Relaxed structures from a DFT study of Cl substituting for W at the coincidence interface of tetragonal WSi2(110) with Si-terminated 3C-SiC(111)

They can include metastable forms and reference structures, such as a clean host or a free molecule. Learned potentials proposed many of the starting structures, and made any amorphous part.

A periodic cell (ClSi54W26), relaxed in r2SCAN:
81
Lattice="9.6348 0 0 0 9.6348 0 4.8174 4.8174 11.7056" pbc="T T T"
Cl 8.119 9.652 0.239
W 1.72 3.257 1.14
W 4.879 3.257 1.14
W 8.117 3.279 1.139
W 1.72 6.416 1.14
W 4.88 6.417 1.14
W 8.117 6.394 1.14
W 1.742 9.654 1.14
W 4.858 9.654 1.139
Si 3.299 1.646 2.438
Si 6.538 1.598 2.378
Si 9.694 1.597 2.378
Si 3.299 4.837 2.437
Si 6.491 4.837 2.438
Si 9.743 4.837 2.439
Si 3.3 8.028 2.439
Si 6.54 8.077 2.378
Si 9.695 8.076 2.378
Si 1.679 3.216 3.737
Si 4.92 3.216 3.737
Si 8.117 3.239 3.738
Si 8.117 6.435 3.738
Si 1.679 6.457 3.737
Si 4.921 6.458 3.737
Si 1.702 9.654 3.738
Si 4.898 9.654 3.738
Si 8.117 9.654 3.693
W 3.299 4.837 5.025
W 6.508 4.837 5.041
W 9.725 4.837 5.041
W 3.3 8.046 5.041
W 6.513 8.051 5.019
W 9.72 8.051 5.019
W 3.299 11.263 5.041
W 6.514 11.258 5.019
W 9.72 11.258 5.019
Si 4.916 3.221 6.309
Si 8.116 3.232 6.316
Si 11.317 3.22 6.31
Si 8.117 6.442 6.315
Si 4.916 6.454 6.31
Si 11.317 6.454 6.309
Si 4.904 9.655 6.316
Si 8.117 9.655 6.293
Si 11.329 9.655 6.315
Si 3.3 4.837 7.525
Si 6.52 4.837 7.644
Si 9.714 4.837 7.644
Si 3.3 8.057 7.644
Si 6.518 8.055 7.63
Si 9.716 8.055 7.63
Si 3.3 11.251 7.644
Si 6.518 11.253 7.629
Si 9.716 11.253 7.63
W 8.117 6.448 8.929
W 4.916 6.454 8.929
W 11.317 6.454 8.928
W 4.911 9.654 8.929
W 8.117 9.654 8.915
W 11.323 9.655 8.929
W 4.916 12.855 8.929
W 8.117 12.861 8.929
W 11.318 12.855 8.929
Si 12.934 4.837 9.875
Si 6.497 4.837 10.244
Si 9.736 4.837 10.243
Si 12.934 8.035 10.243
Si 6.529 8.067 10.214
Si 9.704 8.067 10.215
Si 6.529 11.242 10.214
Si 9.704 11.242 10.214
Si 12.934 11.275 10.244
Si 8.117 6.456 11.541
Si 4.919 9.654 11.541
Si 8.117 9.654 11.547
Si 11.315 9.655 11.541
Si 8.117 12.852 11.541
Si 5.011 6.549 11.575
Si 11.223 6.548 11.577
Si 5.012 12.759 11.576
Si 11.222 12.76 11.575

A periodic cell (ClSi54W26), relaxed in r2SCAN:
81
Lattice="9.6348 0 0 0 9.6348 0 4.8174 4.8174 11.7056" pbc="T T T"
Cl 8.126 8.745 0.692
W 1.705 3.201 1.117
W 4.909 3.202 1.117
W 8.125 3.194 1.116
W 1.711 6.398 1.116
W 4.903 6.399 1.116
W 1.736 9.633 1.117
W 4.878 9.633 1.117
W 8.125 6.355 1.174
Si 6.57 1.533 2.357
Si 9.679 1.533 2.357
Si 3.307 1.616 2.414
Si 3.307 4.769 2.41
Si 6.521 4.795 2.418
Si 9.729 4.795 2.418
Si 3.307 8.002 2.427
Si 6.395 7.987 2.496
Si 9.855 7.986 2.496
Si 1.678 3.175 3.721
Si 4.936 3.175 3.721
Si 8.125 3.19 3.726
Si 1.713 6.387 3.748
Si 4.902 6.388 3.748
Si 8.125 6.415 3.744
Si 1.718 9.645 3.742
Si 4.897 9.645 3.742
Si 8.125 9.616 3.708
W 3.307 4.796 5.022
W 6.516 4.794 5.025
W 9.733 4.794 5.025
W 3.307 8.013 5.027
W 6.507 8.016 5.026
W 9.742 8.016 5.026
W 3.307 11.235 5.031
W 6.521 11.222 5.018
W 9.729 11.223 5.018
Si 4.918 3.199 6.307
Si 8.124 3.201 6.306
Si 11.331 3.199 6.307
Si 4.915 6.411 6.309
Si 8.124 6.407 6.306
Si 11.333 6.411 6.309
Si 4.909 9.629 6.311
Si 8.124 9.624 6.291
Si 11.34 9.629 6.311
Si 3.307 4.814 7.614
Si 6.521 4.808 7.622
Si 9.728 4.808 7.622
Si 3.307 8.036 7.618
Si 6.517 8.024 7.617
Si 9.733 8.024 7.616
Si 3.308 11.235 7.635
Si 6.52 11.235 7.62
Si 9.73 11.235 7.621
W 4.933 6.44 8.882
W 8.124 6.426 8.904
W 11.315 6.441 8.882
W 4.912 9.633 8.918
W 8.125 9.617 8.908
W 11.338 9.633 8.919
W 4.912 12.841 8.944
W 8.125 12.833 8.911
W 11.337 12.842 8.944
Si 12.942 4.932 10.098
Si 6.532 4.861 10.193
Si 9.717 4.86 10.193
Si 6.501 8.003 10.213
Si 9.747 8.003 10.213
Si 12.942 8.029 10.204
Si 6.554 11.175 10.176
Si 9.695 11.175 10.177
Si 12.942 11.22 10.22
Si 5.169 12.782 11.445
Si 11.082 12.782 11.446
Si 4.868 6.389 11.543
Si 8.125 6.446 11.523
Si 11.381 6.389 11.543
Si 4.92 9.602 11.536
Si 8.125 9.591 11.541
Si 11.33 9.603 11.536
Si 8.125 12.83 11.518

A periodic cell (C36ClSi84W23), relaxed in r2SCAN with the first 30 atoms held:
144
Lattice="9.0288 0 0 4.4595 7.8506 0 -0.4558 -0.2653 24.1476" pbc="T T T"
Si -0.055 -0.036 20.827
Si 7.448 2.585 20.827
Si 1.467 2.605 20.884
Si 4.468 2.589 20.877
Si 2.936 5.221 20.877
Si 5.922 5.197 20.877
Si 2.953 -0.04 21.004
Si 5.972 -0.029 20.993
Si 8.93 5.203 21.004
C 8.975 1.719 21.373
C 4.418 4.322 21.438
C 2.96 1.753 21.627
C 5.986 1.76 21.574
C 7.391 4.273 21.568
C 10.493 4.323 21.627
C 5.844 6.931 21.568
C 8.92 6.942 21.581
C 11.993 6.951 21.574
Si 8.912 1.683 23.246
Si 4.374 4.296 23.319
Si 4.36 1.635 23.593
W 6.633 2.965 23.634
Si 11.082 5.598 23.593
W 4.332 6.918 23.634
Si 2.108 0.339 23.692
Si 6.671 0.378 23.738
W 2.113 2.98 23.669
Si 8.842 4.28 23.692
Si 6.616 5.601 23.697
W 8.863 6.909 23.809
Si 1.467 2.567 1.686
Si 5.974 2.578 1.718
Si 8.211 3.839 1.736
Si 3.692 3.862 1.683
Si 3.704 6.477 1.715
Si 5.908 7.799 1.739
W 3.723 1.251 1.795
W 8.241 1.251 1.804
W 5.949 5.173 1.778
W 10.467 5.179 1.793
Si 8.2 6.483 1.803
Si 10.455 7.796 1.802
Si 2.62 0.575 4.014
Si 7.143 0.58 4.013
Si 4.854 1.876 4.012
Si 9.37 1.876 4.021
W 2.595 3.182 4.027
W 7.108 3.192 4.032
Si 4.847 4.499 3.997
Si 9.363 4.497 4
Si 7.077 5.796 4.009
Si 11.595 5.799 4.013
W 4.824 7.111 4.029
W 9.336 7.118 4.052
W 3.755 1.196 6.31
W 8.261 1.199 6.282
Si 1.481 2.517 6.277
Si 6.012 2.51 6.271
Si 3.716 3.81 6.261
Si 8.251 3.817 6.303
W 5.985 5.125 6.271
W 10.489 5.131 6.27
Si 3.715 6.441 6.27
Si 8.244 6.435 6.294
Si 5.951 7.738 6.282
Si 10.47 7.737 6.305
W 2.606 3.134 8.525
W 7.148 3.133 8.524
Si 4.851 4.47 8.472
Si 11.591 5.733 8.471
Si 7.142 5.755 8.53
W 4.826 7.052 8.528
Si 2.651 0.533 8.556
Si 7.157 0.499 8.605
Si 4.892 1.83 8.566
Si 9.393 1.826 8.57
W 9.378 7.051 8.637
Si 9.446 4.466 8.68
Si 3.962 3.654 10.625
W 5.998 5.088 10.633
Si 6.178 7.717 10.715
W 8.267 1.127 10.769
W 3.754 1.259 10.822
Si 6.09 2.508 10.807
Si 8.239 3.731 10.752
Si 4.141 6.599 10.935
Si 5.928 0.047 10.966
Si 1.457 2.377 10.999
Si 8.351 6.167 10.991
Cl 11.379 5.195 11.462
Si 4.362 2.547 13.243
Si 5.914 5.253 13.165
Si 5.944 0.005 13.342
Si -0.095 0.087 13.268
Si 3.004 0.128 13.275
Si 7.469 2.609 13.282
Si 8.884 5.379 13.327
Si 1.42 2.671 13.387
Si 2.885 5.262 13.585
C 5.913 7.029 13.844
C 5.936 1.771 13.92
C 4.412 4.346 13.882
C 7.425 4.386 13.897
C 8.955 1.793 14.02
C 10.373 4.426 14.011
C 11.93 7.019 13.996
C 8.904 7.064 14.046
C 2.894 1.802 14.069
Si 5.937 1.761 15.835
Si 4.425 4.36 15.812
Si 7.435 4.383 15.817
Si 5.917 7.008 15.787
Si 2.926 1.771 15.909
Si 8.956 1.768 15.891
Si 10.41 4.392 15.907
Si 8.912 7.019 15.896
Si 11.925 7.004 15.885
C 5.929 3.504 16.447
C 4.419 6.108 16.438
C 1.431 0.875 16.503
C 4.445 0.898 16.532
C 7.441 0.89 16.487
C 2.918 3.524 16.494
C 8.924 3.51 16.512
C 7.411 6.122 16.482
C 10.417 6.135 16.532
Si 5.934 3.486 18.344
Si 4.419 6.097 18.339
Si 1.442 0.863 18.383
Si 4.449 0.861 18.419
Si 7.446 0.864 18.37
Si 2.932 3.498 18.373
Si 8.943 3.492 18.391
Si 7.423 6.106 18.397
Si 10.417 6.112 18.424
C -0.068 -0.018 18.957
C 1.441 2.618 18.997
C 4.437 2.606 18.999
C 7.434 2.609 18.962
C 2.907 5.238 19
C 5.922 5.223 18.989
C 2.935 -0.005 19.068
C 5.964 0 19.073
C 8.924 5.214 19.07

A periodic cell (C36ClSi84W23), relaxed in r2SCAN with the first 30 atoms held:
144
Lattice="9.0288 0 0 4.4595 7.8506 0 -0.4558 -0.2653 24.1476" pbc="T T T"
Si -0.055 -0.036 20.827
Si 7.448 2.585 20.827
Si 1.467 2.605 20.884
Si 4.468 2.589 20.877
Si 2.936 5.221 20.877
Si 5.922 5.197 20.877
Si 2.953 -0.04 21.004
Si 5.972 -0.029 20.993
Si 8.93 5.203 21.004
C 8.975 1.719 21.373
C 4.418 4.322 21.438
C 2.96 1.753 21.627
C 5.986 1.76 21.574
C 7.391 4.273 21.568
C 10.493 4.323 21.627
C 5.844 6.931 21.568
C 8.92 6.942 21.581
C 11.993 6.951 21.574
Si 8.912 1.683 23.246
Si 4.374 4.296 23.319
Si 4.36 1.635 23.593
W 6.633 2.965 23.634
Si 11.082 5.598 23.593
W 4.332 6.918 23.634
Si 2.108 0.339 23.692
Si 6.671 0.378 23.738
W 2.113 2.98 23.669
Si 8.842 4.28 23.692
Si 6.616 5.601 23.697
W 8.863 6.909 23.809
Si 1.461 2.579 1.681
Si 5.966 2.59 1.713
Si 3.686 3.873 1.681
Si 8.206 3.852 1.734
Si 3.696 6.487 1.71
Si 5.901 7.812 1.732
W 3.719 1.263 1.788
W 8.236 1.264 1.796
W 5.941 5.185 1.77
W 10.459 5.191 1.787
Si 8.192 6.494 1.799
Si 10.45 7.809 1.797
Si 2.608 0.599 3.995
Si 7.131 0.603 4.006
Si 4.844 1.899 4.001
Si 9.359 1.9 4.012
W 2.58 3.208 4.016
W 7.093 3.214 4.016
Si 4.832 4.518 3.994
Si 9.351 4.519 4
Si 7.064 5.817 4.003
Si 11.584 5.821 3.999
W 4.813 7.129 4.009
W 9.329 7.136 4.042
Si 3.692 6.471 6.243
Si 5.94 7.778 6.241
W 3.736 1.236 6.263
W 8.249 1.231 6.255
Si 1.462 2.539 6.286
Si 5.99 2.536 6.269
Si 3.689 3.838 6.263
Si 8.228 3.841 6.269
W 5.962 5.154 6.267
W 10.473 5.152 6.267
Si 8.227 6.477 6.275
Si 10.465 7.777 6.303
W 4.839 7.083 8.448
Si 2.612 0.594 8.502
Si 4.857 1.856 8.545
W 2.561 3.156 8.543
W 7.125 3.163 8.516
Si 4.827 4.453 8.486
Si 7.134 5.788 8.503
Si 11.582 5.816 8.513
W 9.373 7.125 8.545
Si 7.189 0.573 8.624
Si 9.344 1.83 8.602
Si 9.373 4.483 8.567
W 6.001 5.08 10.619
Si 3.805 6.169 10.648
Si 6.176 7.53 10.616
W 3.662 1.148 10.793
Si 6.036 2.466 10.75
Si 3.772 3.709 10.774
Si 8.249 3.693 10.824
W 10.592 5.201 10.792
Si 8.297 6.312 10.826
Si 5.863 -0.044 11.007
Si 1.564 2.695 11.107
Cl 8.719 0.447 11.578
Si 2.827 5.229 13.246
Si 5.926 5.239 13.158
Si 3.018 0.092 13.263
Si 4.372 2.544 13.263
Si 7.47 2.685 13.301
Si 9.021 5.28 13.319
Si 5.985 0.014 13.357
Si 1.425 2.616 13.459
Si -0.058 0.024 13.639
C 4.397 4.351 13.83
C 5.955 1.778 13.913
C 7.46 4.422 13.917
C 5.956 6.993 13.912
C 8.941 7.011 13.989
C 11.922 6.956 14.013
C 2.922 1.754 14.082
C 8.928 1.785 14.077
C 10.438 4.356 14.072
Si 5.948 1.752 15.835
Si 4.416 4.353 15.766
Si 7.452 4.381 15.828
Si 5.945 6.976 15.846
Si 2.943 1.747 15.921
Si 8.947 1.77 15.942
Si 10.448 4.363 15.922
Si 8.931 6.986 15.87
Si 11.917 6.957 15.893
C 5.932 3.5 16.43
C 4.426 6.087 16.446
C 1.438 0.863 16.518
C 4.461 0.868 16.521
C 7.439 0.861 16.497
C 2.945 3.498 16.509
C 8.937 3.508 16.536
C 7.438 6.11 16.507
C 10.42 6.107 16.545
Si 5.937 3.48 18.334
Si 4.422 6.083 18.343
Si 4.458 0.846 18.416
Si 1.447 0.856 18.395
Si 7.446 0.852 18.376
Si 2.946 3.485 18.376
Si 8.949 3.486 18.404
Si 7.436 6.098 18.411
Si 10.421 6.1 18.43
C -0.064 -0.028 18.96
C 1.449 2.612 19.003
C 4.447 2.593 18.999
C 7.436 2.601 18.962
C 2.912 5.226 19.003
C 5.928 5.215 18.991
C 2.941 -0.011 19.073
C 5.968 -0.013 19.079
C 8.931 5.206 19.085

A periodic cell (C36ClSi84W23), relaxed in r2SCAN with the first 30 atoms held:
144
Lattice="9.0288 0 0 4.4595 7.8506 0 -0.4558 -0.2653 24.1476" pbc="T T T"
Si -0.055 -0.036 20.827
Si 7.448 2.585 20.827
Si 1.467 2.605 20.884
Si 4.468 2.589 20.877
Si 2.936 5.221 20.877
Si 5.922 5.197 20.877
Si 2.953 -0.04 21.004
Si 5.972 -0.029 20.993
Si 8.93 5.203 21.004
C 8.975 1.719 21.373
C 4.418 4.322 21.438
C 2.96 1.753 21.627
C 5.986 1.76 21.574
C 7.391 4.273 21.568
C 10.493 4.323 21.627
C 5.844 6.931 21.568
C 8.92 6.942 21.581
C 11.993 6.951 21.574
Si 8.912 1.683 23.246
Si 4.374 4.296 23.319
Si 4.36 1.635 23.593
W 6.633 2.965 23.634
Si 11.082 5.598 23.593
W 4.332 6.918 23.634
Si 2.108 0.339 23.692
Si 6.671 0.378 23.738
W 2.113 2.98 23.669
Si 8.842 4.28 23.692
Si 6.616 5.601 23.697
W 8.863 6.909 23.809
Si 5.953 2.605 1.709
Si 10.476 2.594 1.682
Si 3.671 3.888 1.676
Si 8.189 3.868 1.731
Si 3.683 6.505 1.709
Si 5.885 7.826 1.731
W 3.703 1.277 1.792
W 8.22 1.28 1.802
W 5.928 5.201 1.777
W 10.446 5.205 1.792
Si 8.178 6.511 1.793
Si 10.434 7.824 1.797
Si 2.58 0.628 3.992
Si 7.108 0.634 4.002
Si 4.814 1.93 3.999
Si 9.332 1.928 4.008
W 2.556 3.24 4.028
W 7.07 3.233 4.028
Si 4.804 4.548 3.985
Si 9.326 4.551 3.992
Si 7.031 5.844 3.998
Si 11.561 5.849 3.999
W 4.78 7.168 4.028
W 9.301 7.165 4.049
Si 1.438 -0.039 6.247
Si 8.181 3.888 6.246
Si 5.953 -0.038 6.27
W 3.697 1.272 6.278
W 8.213 1.277 6.325
Si 1.445 2.593 6.255
Si 5.947 2.592 6.258
Si 3.672 3.89 6.301
W 5.918 5.197 6.256
W 10.438 5.204 6.278
Si 3.667 6.508 6.259
Si 8.172 6.509 6.275
Si 2.59 0.622 8.5
Si 4.794 1.913 8.51
W 2.558 3.242 8.533
W 7.063 3.239 8.527
Si 9.326 4.565 8.498
Si 6.997 5.826 8.459
Si 11.538 5.844 8.515
W 4.78 7.161 8.531
Si 7.071 0.614 8.597
Si 9.347 1.939 8.566
Si 4.854 4.577 8.61
W 9.258 7.141 8.556
Si 1.396 0.259 10.633
Si 8.423 3.71 10.63
Si 5.917 2.515 10.665
Si 3.673 3.891 10.721
Si 3.593 6.526 10.675
W 3.687 1.249 10.805
W 8.194 1.274 10.783
W 10.416 5.209 10.805
Si 8.444 6.667 10.9
Si 6.036 0.009 11.061
Si 1.523 2.639 11.211
Cl 6.412 5.467 11.372
Si 4.424 2.502 13.243
Si 2.84 5.225 13.241
Si -0.072 0.03 13.267
Si 3.056 0.083 13.295
Si 7.5 2.535 13.266
Si 9.089 5.231 13.297
Si 6.005 -0.01 13.393
Si 1.458 2.598 13.5
Si 6.004 5.242 13.468
C 4.444 4.336 13.775
C 7.524 4.329 13.895
C 5.96 7.016 13.892
C 5.97 1.74 13.965
C 11.969 6.946 13.965
C 8.96 6.965 13.991
C 2.969 1.743 14.101
C 8.977 1.718 14.055
C 10.491 4.335 14.101
Si 4.445 4.337 15.788
Si 7.494 4.335 15.838
Si 5.949 6.988 15.838
Si 2.979 1.727 15.935
Si 5.967 1.724 15.852
Si 8.975 1.718 15.914
Si 10.481 4.351 15.935
Si 8.953 6.961 15.875
Si 11.954 6.951 15.852
C 5.958 3.48 16.434
C 4.447 6.076 16.434
C 4.484 0.841 16.535
C 7.463 0.839 16.494
C 1.467 0.851 16.524
C 2.977 3.482 16.511
C 8.972 3.469 16.524
C 7.447 6.084 16.483
C 10.453 6.097 16.535
Si 5.952 3.469 18.341
Si 4.434 6.076 18.341
Si 1.463 0.845 18.398
Si 4.473 0.83 18.424
Si 7.461 0.838 18.372
Si 2.965 3.475 18.384
Si 8.965 3.469 18.399
Si 7.446 6.084 18.403
Si 10.438 6.093 18.424
C -0.051 -0.037 18.957
C 1.464 2.602 19
C 4.461 2.581 19
C 7.45 2.589 18.957
C 2.925 5.218 19
C 5.938 5.206 18.987
C 2.953 -0.025 19.071
C 5.983 -0.023 19.08
C 8.943 5.194 19.071

A slab (C36ClSi84W23, net moment 7.7 μB), relaxed in r2SCAN with the first 30 atoms held:
144
Lattice="9.0288 0 0 4.4595 7.8506 0 0 0 34.72" pbc="T T F"
Si 7.448 2.585 14.011
Si 13.433 7.814 14.011
Si 4.469 2.589 14.061
Si 10.497 2.604 14.068
Si 5.922 5.197 14.061
Si 11.966 5.221 14.061
Si 8.931 5.202 14.188
Si 7.412 7.81 14.188
Si 10.431 7.822 14.177
C 8.975 1.719 14.557
C 4.418 4.321 14.622
C 2.96 1.752 14.811
C 5.986 1.759 14.758
C 7.391 4.272 14.752
C 10.493 4.323 14.811
C 5.844 6.931 14.752
C 8.92 6.942 14.765
C 11.994 6.95 14.758
Si 8.912 1.682 16.43
Si 4.374 4.296 16.503
Si 4.36 1.635 16.777
W 6.633 2.964 16.818
Si 11.082 5.598 16.777
W 4.332 6.918 16.818
Si 2.108 0.339 16.876
Si 6.671 0.378 16.922
W 2.113 2.98 16.853
Si 8.843 4.28 16.876
Si 6.616 5.601 16.881
W 8.863 6.908 16.993
Cl 11.958 5.218 4.426
Si 4.464 2.588 6.502
Si 7.47 2.596 6.514
Si 10.48 2.591 6.521
Si 5.957 5.213 6.51
Si 8.953 5.213 6.516
Si 11.965 5.212 6.501
Si 7.437 7.827 6.505
Si 10.439 7.831 6.512
Si 13.457 7.831 6.522
C 2.963 1.718 7.137
C 5.968 1.72 7.139
C 8.977 1.721 7.145
C 4.438 4.342 7.107
C 7.457 4.337 7.148
C 10.474 4.345 7.128
C 11.948 6.941 7.124
C 5.936 6.954 7.14
C 8.941 6.954 7.143
Si 2.962 1.717 9.036
Si 5.961 1.715 9.034
Si 8.976 1.719 9.041
Si 4.444 4.335 9.007
Si 7.455 4.339 9.043
Si 10.465 4.341 9.032
Si 11.943 6.948 9.028
Si 5.935 6.952 9.04
Si 8.939 6.952 9.043
C 5.944 3.463 9.648
C 4.427 6.072 9.648
C 1.46 0.846 9.667
C 4.463 0.838 9.685
C 7.468 0.838 9.653
C 2.948 3.465 9.653
C 8.967 3.466 9.665
C 7.442 6.081 9.689
C 10.441 6.08 9.684
Si 7.464 0.838 11.543
Si 2.947 3.465 11.542
Si 5.946 3.46 11.534
Si 4.424 6.075 11.534
Si 1.459 0.846 11.56
Si 4.46 0.829 11.59
Si 8.965 3.465 11.559
Si 7.443 6.082 11.594
Si 10.431 6.082 11.588
C 7.452 2.586 12.137
C 13.436 7.815 12.139
C 4.448 2.577 12.178
C 10.485 2.597 12.177
C 5.933 5.203 12.176
C 11.945 5.209 12.178
C 10.437 7.824 12.243
C 8.941 5.188 12.251
C 7.405 7.825 12.251
Si 10.027 2.331 19.027
Si 3.221 3.625 19.024
W 3.253 1.014 19.13
W 7.769 1.017 19.141
Si 5.503 2.343 19.058
Si 7.74 3.605 19.077
W 5.478 4.938 19.117
W 9.995 4.942 19.132
Si 7.726 6.247 19.143
Si 12.261 6.241 19.055
Si 5.435 7.564 19.08
Si 9.983 7.561 19.141
Si 4.361 4.289 21.349
Si 2.133 0.366 21.359
Si 6.658 0.37 21.353
Si 4.369 1.668 21.362
Si 8.888 1.669 21.362
W 2.113 2.973 21.367
W 6.623 2.98 21.381
Si 8.881 4.29 21.361
Si 6.588 5.585 21.354
Si 11.112 5.589 21.363
W 4.337 6.9 21.381
W 8.85 6.909 21.392
W 7.768 1.017 23.635
Si 5.508 2.329 23.63
Si 10.017 2.333 23.628
Si 3.225 3.635 23.625
W 5.479 4.94 23.635
W 9.996 4.94 23.617
Si 7.734 6.244 23.634
Si 5.454 7.552 23.629
Si 9.979 7.551 23.634
W 3.251 1.016 23.653
Si 7.753 3.635 23.654
Si 12.238 6.246 23.655
Si 2.131 0.363 25.926
Si 6.65 0.368 25.908
Si 4.372 1.668 25.926
Si 8.884 1.665 25.906
W 2.104 2.987 25.884
W 6.645 2.991 25.901
Si 4.365 4.289 25.905
Si 6.595 5.591 25.907
W 4.317 6.891 25.901
W 8.858 6.894 25.883
Si 8.915 4.311 25.984
Si 11.076 5.569 25.982
W 3.253 1.013 28.053
W 7.768 1.017 28.051
Si 10.058 2.298 28.138
Si 3.234 3.581 28.138
W 5.479 4.94 28.051
Si 7.729 6.294 28.137
Si 9.938 7.58 28.138
Si 5.546 2.35 28.235
Si 7.708 3.612 28.201
Si 12.281 6.273 28.201
Si 5.417 7.53 28.235

A slab (C36ClSi84W23, net moment 8.7 μB), relaxed in r2SCAN with the first 30 atoms held:
144
Lattice="9.0288 0 0 4.4595 7.8506 0 0 0 34.72" pbc="T T F"
Si 7.448 2.585 14.011
Si 13.433 7.814 14.011
Si 4.469 2.589 14.061
Si 10.497 2.604 14.068
Si 5.922 5.197 14.061
Si 11.966 5.221 14.061
Si 8.931 5.202 14.188
Si 7.412 7.81 14.188
Si 10.431 7.822 14.177
C 8.975 1.719 14.557
C 4.418 4.321 14.622
C 2.96 1.752 14.811
C 5.986 1.759 14.758
C 7.391 4.272 14.752
C 10.493 4.323 14.811
C 5.844 6.931 14.752
C 8.92 6.942 14.765
C 11.994 6.95 14.758
Si 8.912 1.682 16.43
Si 4.374 4.296 16.503
Si 4.36 1.635 16.777
W 6.633 2.964 16.818
Si 11.082 5.598 16.777
W 4.332 6.918 16.818
Si 2.108 0.339 16.876
Si 6.671 0.378 16.922
W 2.113 2.98 16.853
Si 8.843 4.28 16.876
Si 6.616 5.601 16.881
W 8.863 6.908 16.993
Si 4.46 2.591 6.5
Si 7.47 2.596 6.519
Si 10.482 2.596 6.518
Si 5.953 5.215 6.507
Si 8.958 5.214 6.513
Si 11.963 5.213 6.5
Si 7.436 7.828 6.513
Si 10.441 7.827 6.509
Si 13.455 7.827 6.519
C 2.962 1.72 7.138
C 5.965 1.719 7.133
C 8.979 1.721 7.139
C 4.446 4.337 7.113
C 7.457 4.34 7.141
C 10.466 4.34 7.138
C 5.935 6.954 7.141
C 8.941 6.954 7.145
C 11.948 6.952 7.133
Si 2.961 1.718 9.036
Si 5.96 1.716 9.031
Si 8.976 1.719 9.038
Si 4.443 4.336 9.01
Si 7.455 4.34 9.04
Si 10.463 4.341 9.036
Si 11.943 6.949 9.031
Si 5.935 6.953 9.04
Si 8.938 6.952 9.043
C 5.945 3.463 9.649
C 4.426 6.073 9.649
C 1.46 0.847 9.667
C 4.463 0.839 9.685
C 7.468 0.841 9.655
C 2.947 3.465 9.654
C 8.964 3.465 9.667
C 7.442 6.081 9.689
C 10.441 6.081 9.685
Si 7.463 0.839 11.543
Si 2.947 3.465 11.542
Si 5.946 3.46 11.534
Si 4.424 6.075 11.534
Si 1.459 0.847 11.559
Si 4.46 0.829 11.589
Si 8.964 3.464 11.559
Si 7.442 6.082 11.593
Si 10.431 6.082 11.589
C 7.451 2.586 12.139
C 13.436 7.815 12.139
C 4.448 2.577 12.179
C 10.485 2.597 12.178
C 5.933 5.203 12.176
C 11.945 5.209 12.179
C 10.437 7.824 12.243
C 8.941 5.188 12.251
C 7.405 7.826 12.251
Si 10.026 2.331 19.026
Si 3.221 3.625 19.023
W 3.253 1.014 19.131
W 7.769 1.017 19.141
Si 5.502 2.343 19.058
Si 7.74 3.605 19.077
W 5.477 4.939 19.117
W 9.995 4.943 19.134
Si 7.727 6.247 19.143
Si 12.261 6.242 19.055
Si 5.435 7.564 19.079
Si 9.983 7.561 19.141
Si 6.658 0.371 21.35
Si 4.359 4.289 21.348
Si 2.134 0.366 21.36
Si 4.369 1.667 21.362
Si 8.889 1.671 21.361
W 2.113 2.973 21.364
W 6.623 2.981 21.383
Si 8.882 4.29 21.362
Si 6.588 5.585 21.351
Si 11.112 5.589 21.365
W 4.336 6.901 21.383
W 8.85 6.908 21.397
W 7.773 1.022 23.632
Si 5.507 2.331 23.628
Si 10.024 2.333 23.626
Si 3.221 3.629 23.623
W 5.472 4.938 23.632
W 10.002 4.93 23.624
Si 7.732 6.238 23.636
Si 9.984 7.549 23.637
Si 5.453 7.554 23.626
W 3.249 1.02 23.656
Si 7.752 3.639 23.653
Si 12.235 6.248 23.654
Si 2.134 0.334 25.924
Si 6.667 0.387 25.906
Si 4.396 1.651 25.923
Si 8.891 1.687 25.877
W 2.111 2.975 25.936
W 6.637 2.998 25.899
Si 4.341 4.294 25.877
Si 6.57 5.585 25.905
W 4.314 6.902 25.899
W 8.851 6.906 25.852
Si 8.913 4.314 26.001
Si 11.075 5.572 26
W 7.868 1.104 28.031
W 5.353 4.896 28.03
W 3.381 0.792 28.059
Si 7.748 6.07 28.115
Si 10.123 7.453 28.115
Si 10.173 2.079 28.165
Si 5.583 2.255 28.226
Si 3.365 3.374 28.169
Si 7.611 3.657 28.241
Si 12.289 6.38 28.241
Si 5.481 7.45 28.226
Cl 10.85 3.49 29.951
